Relaxed structures from a DFT study of an O vacancy holding one H in amorphous Ga-Zn oxide (Ga:Zn = 5:1)

They can include metastable forms and reference structures, such as a clean host or a free molecule. Learned potentials proposed many of the starting structures, and made any amorphous part.

A periodic cell (Ga60HO101Zn12, net moment 1 μB), relaxed in r2SCAN:
174
Lattice="12.8622 0 0 0 12.8622 0 0 0 12.8622" pbc="T T T"
Ga 4.369 1.627 0.071
O 9.602 8.287 0.146
O 2.6 2.151 0.234
O 10.504 1.193 0.289
O 2.158 5.747 0.335
O 7.678 1.056 0.491
O 6.702 8.352 0.454
Ga 2.521 9.924 0.466
O 7.983 5.606 0.56
O 5.033 6 0.646
O 1.07 8.77 0.735
Ga 8.188 7.336 0.973
O 3.823 8.698 0.99
Ga 9.82 9.97 0.969
O 5.627 11.099 1.006
O 0.345 0.38 1.089
O 2.746 11.568 1.262
O 0.429 3.886 1.363
O 10.528 4.786 1.39
Ga 12.258 5.434 1.519
Ga 3.539 5.509 1.536
Ga 6.616 9.755 1.713
Ga 11.519 0.852 1.771
O 4.681 1.048 1.84
O 8.301 10.516 1.859
Ga 7.368 1.739 2.148
Zn 12.729 8.594 2.218
O 3.394 3.796 2.298
O 10.964 9.454 2.317
Zn 4.477 12.024 2.267
Ga 1.544 12.489 2.39
Ga 1.64 3.13 2.492
O 10.691 12.288 2.503
O 8.607 3.052 2.558
O 6.213 3.094 2.72
O 8.403 7.814 2.73
O 12.735 6.664 2.784
Ga 10.26 3.72 2.907
Zn 3.949 8.316 2.935
O 0.487 11.043 2.887
Ga 4.54 2.475 3.009
O 1.761 1.429 3.148
O 11.383 2.158 3.133
O 3.383 6.442 3.127
O 5.812 8.926 3.154
Zn 8.9 11.887 3.168
O 7.565 0.368 3.362
Ga 7.467 4.295 3.544
O 6.44 5.89 3.491
Ga 11.609 11.009 3.537
Ga 9.576 8.808 3.857
Ga 6.882 7.668 4
O 1.336 4.135 4.091
O 9.211 4.912 4.075
O 5.254 11.745 4.09
O 2.514 12.051 4.066
O 0.058 9.036 4.191
O 3.161 9.499 4.219
Ga 2.381 5.628 4.444
Ga 1.484 10.249 4.356
O 9.947 10.586 4.351
Ga 12.532 7.253 4.636
Ga 2.741 0.889 4.723
O 4.202 1.942 4.712
Ga 12.447 3.955 4.699
O 10.642 7.573 4.673
Ga 6.642 12.65 4.842
Zn 11.25 1.297 4.949
Ga 5.377 5.516 5.031
O 12.032 12.318 5.039
O 8.085 8.584 5.089
Ga 4.334 10.574 5.158
O 6.494 4.07 5.264
Ga 10.115 5.917 5.271
O 1.421 6.888 5.299
O 11.954 5.543 5.417
O 5.649 7.208 5.58
O 9.616 0.7 5.718
O 3.687 5.071 5.657
O 7.768 11.498 5.772
O 12.446 2.606 5.951
Zn 9.918 11.661 6.044
O 1.709 0.885 6.25
O 6.557 1.033 6.213
H 9.92 3.595 6.184
Ga 7.323 9.792 6.237
O 1.176 10.615 6.224
O 5.5 9.64 6.288
Ga 0.478 12.358 6.322
Ga 6.13 2.833 6.533
O 3.716 11.481 6.689
Ga 8.334 1.168 6.903
Ga 1.49 7.513 7.045
O 12.512 7.894 7.042
O 2.997 8.593 6.971
Ga 0.966 2.344 7.138
O 9.862 5.962 7.085
Ga 4.775 7.976 7.064
O 10.614 10.249 7.151
O 7.803 2.883 7.454
Ga 3.517 4.883 7.55
Ga 9.283 4.099 7.551
Zn 12.45 10.018 7.578
Ga 2.493 10.277 7.659
O 4.892 3.416 7.764
O 2.171 3.573 7.843
Ga 11.267 6.863 7.898
O 7.84 9.213 7.92
O 12.749 12.139 8.012
O 4.747 6.242 8.069
Ga 4.86 11.766 8.146
O 2.04 6.177 8.168
O 8.937 0.336 8.421
Ga 9.567 9.539 8.42
O 1.1 9.459 8.712
O 4.449 0.551 8.759
O 6.502 11.285 8.76
O 0.634 1.794 8.882
O 10.242 3.194 8.907
O 8.287 5.172 8.944
O 5.052 8.635 8.856
O 10.081 7.844 9.004
O 12.128 5.805 9.14
Ga 4.827 2.271 9.24
O 3.495 10.864 9.186
Ga 6.626 9.495 9.422
Ga 9.844 1.508 9.497
Ga 0.094 0.038 9.684
Ga 1.813 2.983 9.679
Ga 1.037 6.064 9.697
Ga 8.708 6.806 9.749
Zn 8.01 12.086 9.743
Ga 5.389 6.838 9.78
O 9.459 10.607 9.898
O 6.513 2.43 9.969
Ga 7.149 4.174 9.961
Zn 11.059 4.553 10.058
O 7.17 7.734 10.089
Zn 3.379 0.093 10.343
O 11.337 0.819 10.368
O 3.395 2.402 10.359
Ga 3.939 9.457 10.419
Ga 0.719 9.498 10.546
O 12.57 11.158 10.511
O 1.415 4.529 10.592
O 5.848 5.266 10.634
O 1.173 7.537 10.81
O 1.576 0.061 10.915
O 8.797 1.226 11.016
O 5.571 10.109 11.039
Ga 10.906 10.63 11.017
O 4.311 7.676 11.117
O 9.824 6.181 11.198
O 11.742 8.945 11.247
O 2.393 9.884 11.456
O 8.016 3.814 11.631
O 7.628 11.871 11.644
O 10.784 3.758 11.732
O 4.701 0.141 11.827
Ga 7.238 2.095 11.779
Ga 11.405 2.057 11.806
O 0.322 2.378 11.774
Ga 10.937 7.48 11.967
Ga 5.895 11.596 12.12
Ga 9.034 0.013 12.487
Ga 1.307 0.996 12.466
Zn 1.436 3.936 12.479
O 5.707 2.84 12.629
Ga 9.411 4.718 12.583
Zn 6.242 4.769 12.622
Ga 1.196 7.194 12.626
O 10.193 11.305 12.601
O 12.289 6.522 12.831
Ga 5.014 7.721 12.822

A periodic cell (Ga60HO101Zn12, net moment 1 μB), relaxed in HSE06:
174
Lattice="12.8622 0 0 0 12.8622 0 0 0 12.8622" pbc="T T T"
Ga 4.372 1.625 0.072
O 2.605 2.147 0.201
O 9.607 8.292 0.155
O 10.513 1.174 0.29
O 2.159 5.752 0.322
O 7.693 1.077 0.498
O 6.701 8.345 0.455
Ga 2.519 9.914 0.47
O 7.994 5.617 0.56
O 5.022 5.997 0.644
O 1.076 8.759 0.739
Ga 8.193 7.342 0.976
O 3.829 8.7 0.991
Ga 9.819 9.973 0.974
O 5.643 11.098 0.997
O 0.348 0.37 1.1
O 2.744 11.546 1.283
O 0.445 3.905 1.376
O 10.533 4.762 1.383
Ga 12.25 5.43 1.517
Ga 3.526 5.508 1.531
Ga 6.616 9.747 1.707
Ga 11.521 0.846 1.772
O 4.668 1.052 1.837
O 8.298 10.505 1.859
Ga 7.376 1.738 2.159
Zn 12.726 8.596 2.219
O 3.389 3.795 2.291
O 10.964 9.464 2.317
Zn 4.49 12.023 2.256
Ga 1.544 12.478 2.397
Ga 1.637 3.139 2.51
O 10.69 12.288 2.506
O 8.603 3.042 2.596
O 6.216 3.087 2.727
O 8.407 7.819 2.731
O 12.715 6.662 2.778
Ga 10.258 3.713 2.905
Zn 3.946 8.319 2.94
O 0.482 11.04 2.904
Ga 4.539 2.479 3
O 1.759 1.432 3.139
O 11.375 2.153 3.125
O 3.367 6.443 3.116
O 5.817 8.915 3.145
Zn 8.898 11.875 3.163
O 7.56 0.355 3.357
O 6.45 5.889 3.51
Ga 11.605 11.017 3.536
Ga 7.471 4.292 3.558
Ga 9.58 8.803 3.863
Ga 6.887 7.669 3.997
O 1.343 4.139 4.104
O 9.221 4.917 4.069
O 5.242 11.754 4.101
O 2.495 12.059 4.076
O 0.075 9.019 4.188
O 3.161 9.512 4.222
Ga 2.393 5.627 4.445
Ga 1.481 10.246 4.363
O 9.954 10.579 4.351
Ga 12.534 7.244 4.62
Ga 2.73 0.898 4.712
O 4.186 1.949 4.695
Ga 12.458 3.962 4.716
O 10.644 7.568 4.676
Ga 6.643 12.646 4.84
Zn 11.254 1.3 4.95
O 12.037 12.319 5.046
Ga 5.398 5.52 5.05
O 8.082 8.587 5.084
Ga 4.328 10.582 5.167
O 6.503 4.07 5.268
Ga 10.123 5.91 5.271
O 1.418 6.87 5.298
O 11.959 5.549 5.418
O 5.662 7.207 5.595
O 9.625 0.696 5.732
O 3.702 5.081 5.653
O 7.763 11.49 5.763
O 12.452 2.613 5.958
Zn 9.923 11.654 6.041
O 1.703 0.892 6.239
O 6.571 1.04 6.197
H 9.915 3.609 6.16
Ga 7.315 9.788 6.233
O 1.176 10.613 6.227
O 5.495 9.632 6.278
Ga 0.487 12.356 6.322
Ga 6.145 2.832 6.53
O 3.712 11.463 6.707
Ga 8.338 1.167 6.899
Ga 1.487 7.491 7.038
O 2.988 8.577 6.977
Ga 0.969 2.34 7.139
O 9.874 5.953 7.085
O 12.521 7.889 7.062
Ga 4.77 7.973 7.063
O 10.617 10.26 7.174
O 7.812 2.881 7.442
Ga 9.284 4.098 7.544
Ga 3.523 4.88 7.542
Zn 12.457 10.018 7.574
Ga 2.489 10.258 7.667
O 4.899 3.404 7.751
O 2.181 3.573 7.826
Ga 11.271 6.859 7.901
O 7.843 9.22 7.912
O 12.768 12.151 8.014
O 4.739 6.237 8.073
O 2.034 6.166 8.17
Ga 4.843 11.752 8.167
O 8.919 0.351 8.431
Ga 9.564 9.534 8.421
O 1.095 9.471 8.724
O 6.492 11.265 8.746
O 4.468 0.541 8.775
O 0.647 1.808 8.883
O 10.244 3.187 8.885
O 5.049 8.623 8.851
O 8.294 5.168 8.95
O 10.075 7.839 8.993
O 12.128 5.808 9.147
Ga 4.848 2.265 9.227
O 3.492 10.839 9.188
Ga 6.619 9.482 9.407
Ga 9.839 1.514 9.495
Ga 0.091 0.045 9.685
Ga 1.835 2.997 9.654
Ga 1.036 6.062 9.7
Ga 8.71 6.804 9.746
Zn 8.002 12.068 9.72
Ga 5.387 6.84 9.777
O 9.458 10.598 9.9
O 6.521 2.444 9.97
Ga 7.15 4.186 9.97
Zn 11.063 4.535 10.039
O 7.17 7.73 10.068
O 3.406 2.403 10.329
Zn 3.371 0.142 10.358
O 11.34 0.84 10.355
Ga 3.941 9.46 10.429
O 12.56 11.163 10.518
O 1.413 4.519 10.583
O 5.848 5.274 10.63
Ga 0.716 9.507 10.55
O 1.162 7.533 10.812
O 1.562 0.078 10.918
O 8.822 1.267 11.034
O 5.578 10.114 11.029
Ga 10.901 10.631 11.021
O 4.325 7.686 11.119
O 9.818 6.198 11.202
O 11.738 8.951 11.25
O 2.391 9.875 11.463
O 8.002 3.833 11.64
O 7.61 11.929 11.621
O 10.759 3.756 11.714
O 4.69 0.134 11.839
Ga 7.247 2.108 11.783
Ga 11.382 2.059 11.808
O 0.292 2.381 11.817
Ga 10.934 7.487 11.97
Ga 5.893 11.598 12.11
Ga 9.031 0.029 12.48
Ga 1.289 1.003 12.473
Zn 1.443 3.927 12.479
O 5.707 2.833 12.621
Ga 9.41 4.732 12.574
Zn 6.239 4.771 12.622
Ga 1.186 7.191 12.624
O 10.164 11.3 12.593
O 12.279 6.527 12.837
Ga 5.012 7.716 12.828

A periodic cell (Ga60HO101Zn12, charge -1), relaxed in r2SCAN:
174
Lattice="12.8622 0 0 0 12.8622 0 0 0 12.8622" pbc="T T T"
O 12.272 6.525 0.006
Ga 4.388 1.584 0.088
O 9.613 8.324 0.09
O 10.62 1.093 0.198
O 2.634 2.149 0.171
O 2.168 5.726 0.341
O 6.702 8.338 0.429
Ga 2.548 9.885 0.493
O 7.9 1.226 0.596
O 8.017 5.603 0.564
O 5.007 5.961 0.638
O 1.088 8.738 0.756
Ga 8.213 7.351 0.905
O 0.456 0.261 1.001
O 3.842 8.66 1.02
Ga 9.871 9.997 0.985
O 5.685 11.047 1.05
O 2.822 11.52 1.275
O 0.454 3.883 1.377
O 10.535 4.638 1.369
Ga 12.228 5.399 1.538
Ga 11.601 0.586 1.645
Ga 3.531 5.5 1.581
Ga 6.651 9.675 1.782
O 4.624 1.034 1.863
O 8.324 10.486 1.865
Zn 12.735 8.5 2.214
Ga 7.646 1.853 2.292
O 10.97 9.334 2.31
Zn 4.534 12.002 2.286
O 10.756 11.993 2.303
O 3.395 3.788 2.357
Ga 1.631 12.48 2.374
O 6.326 3.108 2.632
Ga 1.611 3.164 2.592
O 8.413 7.826 2.655
O 12.678 6.619 2.838
Ga 10.557 3.536 2.942
O 0.564 11.049 2.889
O 11.35 1.806 2.978
Ga 4.643 2.496 2.988
Zn 4.037 8.263 2.976
O 1.744 1.429 3.146
O 8.747 3.18 3.058
O 3.25 6.463 3.133
Zn 8.982 11.864 3.127
O 5.887 8.795 3.202
O 7.688 0.369 3.384
O 6.127 5.857 3.37
Ga 11.68 10.869 3.553
Ga 7.398 4.415 3.658
Ga 9.553 8.815 3.81
Ga 7.021 7.438 4.014
O 1.194 4.178 4.138
O 5.35 11.692 4.081
O 2.616 12.069 4.05
O 0.016 9.085 4.185
O 3.199 9.491 4.213
Ga 1.526 10.232 4.341
O 9.974 10.582 4.34
Ga 2.239 5.665 4.456
O 8.437 5.727 4.478
Ga 2.77 0.921 4.694
O 4.242 1.962 4.691
Ga 12.208 4.064 4.68
Ga 12.442 7.288 4.694
O 10.609 7.657 4.739
Ga 6.724 12.614 4.832
Zn 11.303 1.255 4.877
Ga 5.22 5.531 4.99
O 8.084 8.601 5.034
O 12.052 12.265 5.006
O 6.254 4.016 5.185
Ga 4.367 10.572 5.154
O 1.339 6.964 5.318
Ga 9.954 6.038 5.373
O 11.827 5.63 5.537
O 9.671 0.716 5.743
O 3.553 5.141 5.678
O 5.704 7.136 5.654
O 7.806 11.473 5.811
O 12.37 2.647 5.907
H 9.746 3.873 6.043
Zn 9.928 11.661 6.029
O 1.69 0.932 6.194
O 6.567 1.01 6.184
Ga 7.325 9.751 6.206
O 1.227 10.618 6.202
O 5.503 9.624 6.304
Ga 0.513 12.357 6.27
Ga 6.051 2.795 6.481
O 3.75 11.49 6.684
Ga 8.342 1.206 6.867
O 3.016 8.586 6.976
Ga 0.9 2.391 7.072
Ga 1.476 7.554 7.074
Ga 4.793 7.944 7.073
O 12.507 7.972 7.107
O 9.825 6.068 7.227
O 10.623 10.287 7.184
O 7.762 2.921 7.355
Ga 9.188 4.191 7.516
Ga 3.47 4.891 7.557
Zn 12.465 10.064 7.618
O 4.843 3.39 7.74
Ga 2.53 10.28 7.651
O 2.116 3.594 7.816
Ga 11.285 6.91 7.949
O 7.845 9.157 7.895
O 12.788 12.134 7.963
O 4.707 6.217 8.116
Ga 4.907 11.743 8.134
O 2.01 6.197 8.176
O 8.879 0.389 8.42
Ga 9.549 9.555 8.413
O 1.143 9.481 8.726
O 4.535 0.526 8.768
O 0.608 1.806 8.824
O 10.201 3.232 8.802
O 6.54 11.248 8.758
O 5.061 8.616 8.865
O 8.223 5.183 8.959
O 10.11 7.907 9.091
Ga 4.843 2.267 9.226
O 12.136 5.828 9.175
O 3.533 10.86 9.184
Ga 6.648 9.463 9.411
Ga 9.827 1.558 9.455
Ga 0.093 0.051 9.627
Ga 1.797 2.971 9.641
Ga 1.046 6.056 9.721
Ga 8.721 6.816 9.73
Ga 5.373 6.826 9.803
Zn 7.983 12.127 9.752
O 9.407 10.627 9.896
O 6.527 2.439 9.962
Ga 7.113 4.19 10.001
Zn 11.027 4.55 9.995
O 7.175 7.721 10.101
Zn 3.407 0.076 10.316
O 11.341 0.856 10.277
O 3.378 2.362 10.3
Ga 3.956 9.46 10.43
O 12.544 11.165 10.455
O 1.451 4.515 10.591
Ga 0.734 9.511 10.556
O 5.816 5.268 10.687
O 1.584 0.05 10.84
O 1.174 7.532 10.831
O 8.839 1.281 11.016
O 5.598 10.104 11.041
Ga 10.888 10.617 10.979
O 4.304 7.681 11.133
O 9.836 6.171 11.188
O 11.774 8.962 11.26
O 2.405 9.886 11.474
O 8.01 3.829 11.649
Ga 11.444 2.051 11.746
O 0.357 2.368 11.743
O 10.775 3.729 11.659
O 7.564 12.056 11.665
Ga 7.281 2.093 11.805
O 4.658 0.078 11.862
Ga 10.947 7.485 11.947
Ga 5.884 11.558 12.162
Ga 1.358 0.98 12.403
Ga 9.075 0.052 12.48
Zn 1.493 3.904 12.493
O 10.149 11.284 12.542
O 5.721 2.788 12.605
Ga 9.44 4.704 12.574
Ga 1.198 7.165 12.64
Zn 6.257 4.739 12.678
Ga 5.017 7.689 12.838

A periodic cell (Ga60HO101Zn12, charge -1), relaxed in HSE06:
174
Lattice="12.8622 0 0 0 12.8622 0 0 0 12.8622" pbc="T T T"
O 12.267 6.532 0.009
Ga 4.388 1.584 0.086
O 2.636 2.144 0.145
O 9.619 8.328 0.101
O 10.625 1.075 0.196
O 2.17 5.73 0.326
O 6.703 8.333 0.431
Ga 2.549 9.878 0.496
O 7.91 1.238 0.602
O 8.026 5.616 0.557
O 4.999 5.961 0.64
O 1.096 8.73 0.756
Ga 8.219 7.357 0.908
O 0.457 0.253 1.01
O 3.848 8.663 1.019
Ga 9.867 9.999 0.991
O 5.698 11.049 1.039
O 2.819 11.502 1.295
O 0.466 3.901 1.385
O 10.539 4.629 1.36
Ga 12.223 5.398 1.534
Ga 11.601 0.582 1.647
Ga 3.52 5.501 1.573
Ga 6.649 9.671 1.773
O 4.617 1.04 1.857
O 8.32 10.475 1.868
Zn 12.734 8.509 2.212
Ga 7.646 1.852 2.299
O 3.392 3.787 2.344
O 10.969 9.344 2.313
Zn 4.545 12.005 2.274
O 10.754 11.994 2.306
Ga 1.627 12.469 2.381
Ga 1.612 3.168 2.595
O 6.327 3.098 2.655
O 8.42 7.824 2.657
O 12.661 6.623 2.827
Ga 10.553 3.53 2.933
O 0.558 11.045 2.902
O 11.339 1.801 2.974
Ga 4.637 2.498 2.981
Zn 4.031 8.268 2.98
O 1.742 1.431 3.135
O 8.744 3.182 3.053
O 3.24 6.462 3.122
Zn 8.978 11.852 3.125
O 5.89 8.788 3.189
O 7.687 0.365 3.383
O 6.137 5.855 3.391
Ga 11.675 10.874 3.551
Ga 7.404 4.411 3.671
Ga 9.557 8.809 3.816
Ga 7.025 7.442 4.005
O 1.202 4.181 4.136
O 5.334 11.708 4.093
O 2.593 12.075 4.062
O 0.027 9.073 4.181
O 3.196 9.504 4.217
Ga 1.52 10.23 4.349
O 9.978 10.576 4.339
Ga 2.252 5.661 4.453
O 8.452 5.719 4.474
Ga 2.755 0.93 4.684
O 4.222 1.967 4.674
Ga 12.216 4.062 4.675
Ga 12.443 7.277 4.67
O 10.613 7.657 4.745
Ga 6.723 12.616 4.831
Zn 11.304 1.255 4.882
Ga 5.244 5.534 5.013
O 8.079 8.603 5.028
O 12.058 12.264 5.011
O 6.271 4.021 5.201
Ga 4.359 10.582 5.163
O 1.333 6.944 5.313
Ga 9.961 6.037 5.373
O 11.826 5.629 5.516
O 3.567 5.149 5.675
O 5.71 7.137 5.67
O 9.675 0.708 5.755
O 7.797 11.464 5.797
O 12.377 2.653 5.905
H 9.745 3.865 6.031
Zn 9.927 11.65 6.028
O 1.68 0.935 6.186
O 6.582 1.021 6.17
Ga 7.315 9.746 6.199
O 1.225 10.615 6.207
O 5.496 9.619 6.294
Ga 0.52 12.353 6.273
Ga 6.074 2.8 6.49
O 3.744 11.472 6.703
Ga 8.348 1.202 6.867
O 3.004 8.571 6.983
Ga 0.9 2.388 7.07
Ga 1.473 7.529 7.063
Ga 4.786 7.944 7.073
O 12.518 7.962 7.129
O 9.845 6.049 7.226
O 10.625 10.293 7.204
O 7.777 2.917 7.355
Ga 9.198 4.187 7.515
Ga 3.476 4.889 7.55
Zn 12.47 10.063 7.613
O 4.853 3.382 7.735
Ga 2.523 10.263 7.661
O 2.129 3.59 7.798
O 7.846 9.17 7.887
Ga 11.289 6.906 7.956
O 12.802 12.143 7.967
O 4.699 6.215 8.121
O 2.005 6.184 8.174
Ga 4.889 11.732 8.156
O 8.868 0.4 8.43
Ga 9.546 9.553 8.416
O 1.136 9.497 8.74
O 4.545 0.52 8.782
O 0.617 1.819 8.822
O 10.207 3.223 8.791
O 6.527 11.235 8.751
O 5.058 8.607 8.861
O 8.237 5.178 8.968
O 10.1 7.901 9.076
Ga 4.86 2.262 9.219
O 12.136 5.83 9.184
O 3.529 10.84 9.189
Ga 6.64 9.454 9.396
Ga 9.825 1.559 9.457
Ga 0.09 0.057 9.629
Ga 1.817 2.981 9.615
Ga 1.046 6.054 9.722
Ga 8.722 6.813 9.733
Zn 7.977 12.11 9.737
Ga 5.373 6.828 9.8
O 9.41 10.621 9.898
O 6.531 2.452 9.967
Ga 7.119 4.197 10.008
Zn 11.034 4.534 9.983
O 7.174 7.719 10.08
Zn 3.4 0.115 10.33
O 11.345 0.875 10.27
O 3.387 2.367 10.276
Ga 3.96 9.462 10.441
O 12.537 11.172 10.469
O 1.446 4.504 10.578
Ga 0.731 9.522 10.561
O 5.824 5.276 10.682
O 1.571 0.071 10.842
O 1.168 7.527 10.831
O 8.857 1.308 11.029
O 5.604 10.109 11.034
Ga 10.885 10.62 10.987
O 4.32 7.691 11.134
O 9.834 6.188 11.194
O 11.769 8.965 11.258
O 2.403 9.877 11.48
O 10.757 3.73 11.65
O 8.002 3.841 11.658
O 7.549 12.101 11.65
Ga 7.29 2.102 11.811
Ga 11.423 2.054 11.75
O 0.329 2.37 11.785
O 4.649 0.074 11.872
Ga 10.947 7.493 11.951
Ga 5.885 11.563 12.152
Ga 1.34 0.986 12.411
Ga 9.071 0.061 12.476
Zn 1.493 3.898 12.488
O 10.124 11.28 12.54
O 5.725 2.781 12.605
Ga 9.44 4.715 12.569
Ga 1.191 7.163 12.636
Zn 6.254 4.742 12.674
Ga 5.017 7.686 12.843

A periodic cell (Ga60HO101Zn12, charge +1), relaxed in r2SCAN:
174
Lattice="12.8622 0 0 0 12.8622 0 0 0 12.8622" pbc="T T T"
O 10.469 0.94 0.104
O 12.281 6.54 0.119
Ga 9.251 4.279 0.18
O 9.579 8.224 0.191
O 7.549 0.867 0.27
O 2.528 2.213 0.343
O 6.7 8.32 0.498
Ga 2.509 9.953 0.5
O 7.911 5.545 0.562
O 2.105 5.811 0.575
O 4.985 6.039 0.675
O 1.05 8.825 0.754
O 5.657 11.076 0.939
Ga 8.179 7.257 1.004
Ga 9.815 9.899 1.017
O 3.791 8.698 1.054
O 0.297 0.337 1.169
O 2.735 11.597 1.329
O 0.359 3.935 1.514
Ga 11.375 0.642 1.646
O 8.872 2.998 1.581
O 10.497 4.996 1.6
O 4.726 1.141 1.681
Ga 3.557 5.581 1.663
Ga 6.637 9.759 1.707
Ga 12.238 5.528 1.773
Ga 7.533 1.74 1.877
O 8.324 10.471 1.933
Zn 4.519 12.129 2.063
O 3.511 3.835 2.33
Zn 12.787 8.613 2.277
Ga 1.745 3.122 2.396
O 10.956 9.329 2.359
Ga 1.502 12.469 2.471
O 6.429 3.036 2.68
O 10.669 12.181 2.67
Ga 10.199 3.606 2.804
O 8.401 7.705 2.782
O 11.166 2.025 2.857
Ga 4.676 2.491 2.883
O 0.508 10.943 2.852
O 12.859 6.759 2.978
Zn 3.945 8.369 3.006
O 1.964 1.436 3.069
O 7.634 0.46 3.196
O 5.812 9.019 3.195
O 6.28 6.01 3.398
O 3.491 6.377 3.388
Zn 8.837 11.721 3.436
Ga 7.164 4.419 3.637
Ga 11.638 10.816 3.593
Ga 9.596 8.635 3.923
O 8.918 4.466 4.032
Ga 6.836 7.701 4.024
O 5.005 11.992 4.003
O 1.4 3.991 4.082
O 11.415 4.446 4.189
O 3.122 9.627 4.2
O 12.793 9.176 4.34
O 2.151 12.187 4.341
Zn 11.12 0.992 4.485
Ga 1.438 10.316 4.474
O 10.039 10.366 4.502
Ga 2.197 5.564 4.553
Ga 6.556 12.774 4.59
Ga 2.74 1.026 4.741
O 4.309 2.004 4.688
O 10.623 7.231 4.673
Ga 4.993 5.684 4.833
Ga 12.491 7.436 4.831
Ga 12.724 3.499 5.041
Ga 10.122 5.496 4.987
H 12.444 1.936 5.059
O 6.048 4.155 5.12
O 8.097 8.48 5.148
Ga 4.353 10.666 5.118
O 12.09 12.211 5.086
O 7.645 11.428 5.208
O 1.311 6.865 5.381
O 9.616 0.5 5.524
O 5.538 7.255 5.533
O 3.502 5.112 5.811
O 6.577 1.09 6.043
Ga 5.587 2.678 6.074
Ga 7.322 9.866 6.085
Zn 10.286 11.644 6.084
O 5.502 9.699 6.212
O 1.692 1.223 6.262
O 1.174 10.684 6.349
Ga 0.646 12.501 6.256
Ga 8.395 1.263 6.638
O 8.262 3.063 6.727
O 3.711 11.526 6.665
O 0.205 3.884 6.755
O 10.211 5.421 6.841
O 12.407 7.622 6.882
O 2.971 8.579 6.926
Ga 4.768 8.037 7.044
Ga 1.421 7.546 7.175
O 10.811 10.267 7.246
Ga 1.247 2.618 7.47
Ga 2.502 10.251 7.632
O 5.015 3.367 7.658
Ga 3.587 4.987 7.686
Ga 9.194 4.159 7.755
O 7.836 9.463 7.818
Ga 11.263 6.632 7.862
O 0.007 12.422 7.98
O 4.798 6.324 8.126
Zn 12.499 10.47 8.058
Ga 4.782 11.869 8.139
O 8.93 0.441 8.214
O 2.015 6.204 8.27
Ga 9.593 9.5 8.305
O 2.605 3.57 8.353
O 9.935 7.703 8.631
O 4.254 0.629 8.747
O 1.086 9.264 8.678
O 6.441 11.443 8.714
O 5.024 8.747 8.813
O 8.188 5.258 8.916
O 10.174 3.269 9.039
O 0.882 1.867 9.12
Ga 4.799 2.314 9.186
O 3.403 10.915 9.176
O 12.069 5.784 9.284
Ga 6.602 9.639 9.343
Ga 9.833 1.504 9.399
Zn 8.065 12.13 9.604
Ga 0.164 0.16 9.723
Ga 8.685 6.892 9.749
Ga 0.994 6.013 9.772
Ga 5.429 6.95 9.802
O 9.498 10.563 9.805
O 6.529 2.501 9.856
O 7.171 7.87 9.99
Ga 1.996 2.997 10.079
Ga 7.132 4.254 10.052
O 12.535 11.052 10.239
O 11.353 0.885 10.276
Zn 10.853 4.676 10.325
Zn 3.337 0.004 10.393
Ga 3.915 9.505 10.411
Ga 0.725 9.361 10.558
O 3.619 2.38 10.669
O 5.888 5.393 10.709
O 8.718 1.06 10.83
O 1.45 4.583 10.808
O 1.183 7.484 10.902
O 5.538 10.181 10.963
Ga 10.905 10.534 10.973
O 1.535 0.024 11.059
O 9.832 6.28 11.072
O 4.328 7.747 11.13
O 11.741 8.873 11.237
O 2.37 9.893 11.472
O 7.675 11.655 11.511
Ga 7.218 2.049 11.649
O 8.074 3.72 11.591
O 4.707 0.134 11.807
Ga 11.351 2.042 11.778
O 0.268 2.373 11.874
O 10.729 3.735 11.973
Ga 10.925 7.418 12.04
Ga 5.944 11.623 12.067
Ga 8.984 12.72 12.342
Ga 1.263 1.01 12.589
O 5.754 2.877 12.592
Zn 1.158 4.064 12.627
O 10.211 11.168 12.581
Ga 4.303 1.76 12.724
Zn 6.193 4.792 12.665
Ga 1.176 7.205 12.728
Ga 4.993 7.753 12.853
